Relaxed surfaces of AlOTi3 (Pm-3m)

Miller indices refer to the conventional cell with roughly a = 4.1 Å. A slab's termination, or an adsorbate's site, needn't be the most stable one. Unless it was free, the lattice is the bulk crystal's, which may come from another functional.

A (111) slab (4 Al, 4 O and 12 Ti atoms, net moment 3.6 μB), relaxed in RPBE with the first 10 atoms held:
20
Lattice="5.877 0 0 2.9385 5.0896 0 0 0 23.0974" pbc="T T F"
O 0 0 6.386
Ti 5.877 1.735 7.268
Ti 4.441 4.222 7.268
Ti 7.313 4.222 7.268
Al 2.938 1.697 7.376
O 5.877 3.393 8.499
Al 0 0 9.699
Ti 2.938 0 9.699
Ti 1.469 2.545 9.699
Ti 4.408 2.545 9.699
O 2.938 1.697 10.908
Ti 1.456 0.841 12.074
Ti 4.421 0.841 12.074
Ti 2.938 3.408 12.074
Al 5.877 3.393 12.154
O 0 0 13.339
Ti 5.877 1.754 14.446
Ti 4.457 4.213 14.446
Ti 7.297 4.213 14.446
Al 2.938 1.697 14.614

A (111) slab (4 Al, 4 O and 12 Ti atoms, net moment 3.4 μB), relaxed in RPBE with the first 10 atoms held:
20
Lattice="5.877 0 0 2.9385 5.0896 0 0 0 23.0974" pbc="T T F"
Al 2.938 1.697 5.979
Ti 5.877 1.76 6.162
Ti 4.463 4.21 6.162
Ti 7.291 4.21 6.162
O 0 0 7.265
Ti 1.469 0.848 8.499
Ti 4.408 0.848 8.499
Ti 2.938 3.393 8.499
Al 5.877 3.393 8.499
O 2.938 1.697 9.699
Al 0 0 10.909
Ti 4.411 2.547 10.889
Ti 7.343 2.547 10.889
Ti 5.877 5.086 10.889
O 5.877 3.393 12.131
Al 2.938 1.697 13.219
Ti 5.877 1.733 13.348
Ti 4.439 4.223 13.348
Ti 7.315 4.223 13.348
O 0 0 14.233

A (111) slab with H added as an adsorbate (12 Al, 1 H, 12 O and 36 Ti atoms, net moment 9.4 μB), relaxed in RPBE with the first 30 atoms held:
61
Lattice="8.8154 5.0896 0 0 10.1792 0 0 0 23.0974" pbc="T T F"
O 0 0 6.386
O 2.938 5.09 6.386
O 5.877 10.179 6.386
Ti 0 1.735 7.268
Ti 1.436 4.222 7.268
Ti 4.441 4.222 7.268
Ti 7.313 4.222 7.268
Ti 2.938 6.825 7.268
Ti 1.503 9.312 7.268
Ti 4.374 9.312 7.268
Ti 7.379 9.312 7.268
Ti 5.877 11.914 7.268
Al 2.938 1.697 7.376
Al 0 6.786 7.376
Al 5.877 6.786 7.376
O 0 3.393 8.499
O 5.877 3.393 8.499
O 2.938 8.483 8.499
Al 0 0 9.699
Ti 1.469 2.545 9.699
Ti 4.408 2.545 9.699
Ti 0 5.09 9.699
Al 2.938 5.09 9.699
Ti 5.877 5.09 9.699
Ti 1.469 7.634 9.699
Ti 4.408 7.634 9.699
Ti 7.346 7.634 9.699
Ti 2.938 10.179 9.699
Al 5.877 10.179 9.699
Ti 7.346 12.724 9.699
O 2.939 1.696 10.909
O 0 6.787 10.909
O 5.876 6.786 10.909
Ti 1.454 0.848 12.08
Al 0 3.393 12.121
Ti 2.931 3.406 12.08
Ti 1.477 5.925 12.08
Ti 4.389 5.927 12.065
Ti 7.361 5.938 12.08
Ti 0 8.505 12.065
Ti 5.885 8.496 12.08
Ti 4.427 11.016 12.065
Ti 7.339 11.014 12.08
Al 5.877 3.393 12.154
Al 2.938 8.483 12.154
O 2.941 5.091 13.342
O 0 10.177 13.342
O 5.875 10.18 13.342
Ti 0 1.794 14.421
Ti 1.385 4.192 14.421
Ti 4.458 4.221 14.442
Ti 2.946 6.84 14.442
Ti 1.512 9.298 14.442
Ti 4.358 9.311 14.442
Ti 7.431 9.282 14.421
Ti 5.87 11.929 14.442
Ti 7.304 14.387 14.442
Al 0 6.794 14.605
Al 5.87 6.782 14.605
Al 2.946 11.872 14.605
H 0 3.393 15.542
